Relaxed crystal structures

Pr2C2Te (C2/c), relaxed in HSE06:
{"group": "C2/c", "cell": {"a": 14.771, "b": 4.314, "c": 7.328, "beta": 101.57}, "sites": [["Pr", "8f", 0.1497, 0.1882, 0.1402], ["C", "8f", 0.231, 0.3678, 0.5329], ["Te", "4e", 0, 0.7017, 0.25]]}
